Relaxed point defects in Sr3SbBN2 (Pnma)

Each is one defect in a periodic cell, named by the atoms that it adds and removes. Nearby atoms may have rearranged, and its site needn't be the most stable one. Unless it was free, the lattice is the bulk crystal's, which may come from another functional.

One N vacancy (B12N23Sb12Sr36, net moment 1 μB), relaxed in r2SCAN+rVV10:
83
Lattice="-8.4882 0 7.6701 -8.4882 -11.1561 15.3401 0 11.1561 15.3401" pbc="T T T"
Sr -4.046 -2.76 6.593
N -5.178 -0.635 7.09
B -4.193 0.063 7.671
N -3.212 0.76 8.256
Sr -6.924 -0.64 8.86
Sr -4.512 2.767 8.892
Sb -5.148 -2.741 10.985
B -8.486 0.153 11.183
B -8.408 -5.558 11.485
Sb -3.325 2.782 11.996
N -9.339 -4.818 12.098
N -1.004 6.312 12.116
N -8.485 -0.371 12.374
Sr -8.045 -2.789 12.736
Sr -5.873 4.857 12.736
Sr -5.998 0.646 12.794
Sr -10.065 -6.241 14.05
Sr -9.961 0.739 14.124
N -5.22 -0.747 14.695
N -5.196 6.304 14.684
Sb -7.559 -8.373 14.858
Sb -7.544 2.878 14.96
B -12.701 -5.585 15.349
B -4.272 -0.03 15.312
B -4.242 5.617 15.323
Sb -9.432 -2.744 15.744
N -11.731 -6.28 15.956
N -3.29 4.931 15.966
Sr -4.445 2.81 16.456
Sr -6.899 -4.832 16.576
Sr -6.884 -0.72 16.609
Sr -6.86 6.281 16.597
Sr -2.585 10.56 17.811
Sr -8.732 -8.328 17.931
Sr -11.105 -4.8 17.889
Sr -11.15 -0.637 17.938
Sr -2.599 6.343 17.925
Sr -8.721 2.811 18.065
N -7.609 -6.231 18.541
N -7.571 0.692 18.566
N -7.542 4.921 18.594
Sb -5.101 8.441 18.768
B -8.549 -5.536 19.192
B -8.512 -0.022 19.196
B -8.518 5.616 19.189
Sb -11.738 -8.462 19.579
N -9.49 -4.833 19.835
N -9.455 -0.733 19.824
Sr -8.264 8.385 20.29
Sr -14.296 -10.48 20.396
Sr -14.289 -6.366 20.412
Sr -8.224 -2.787 20.398
Sr -5.852 0.736 20.403
Sr -5.835 4.88 20.435
Sr -10.124 -6.302 21.77
Sr -12.44 -2.785 21.773
Sr -10.101 0.73 21.756
Sr -10.09 4.887 21.758
N -13.737 -4.816 22.311
N -5.182 6.265 22.414
Sb -7.56 2.79 22.558
B -12.812 -5.54 22.957
Sb -9.407 8.387 23.412
Sb -9.405 -2.809 23.491
N -11.884 -6.261 23.595
N -11.813 0.677 23.607
Sr -6.885 6.325 24.259
Sr -11.167 -4.878 25.574
Sr -11.142 -0.728 25.565
Sr -8.706 2.799 25.676
N -7.531 0.705 26.213
N -7.474 4.861 26.211
Sb -13.676 -2.79 26.379
B -8.496 0.013 26.827
Sb -11.801 2.832 27.253
N -9.461 -0.684 27.441
Sr -10.109 0.753 29.382
Sr -12.47 -2.791 29.455
N -13.721 -0.738 30.006
B -12.781 -0.012 30.617
N -11.839 0.715 31.23
Sr -12.979 2.815 31.828
Sr -15.368 -0.717 31.924
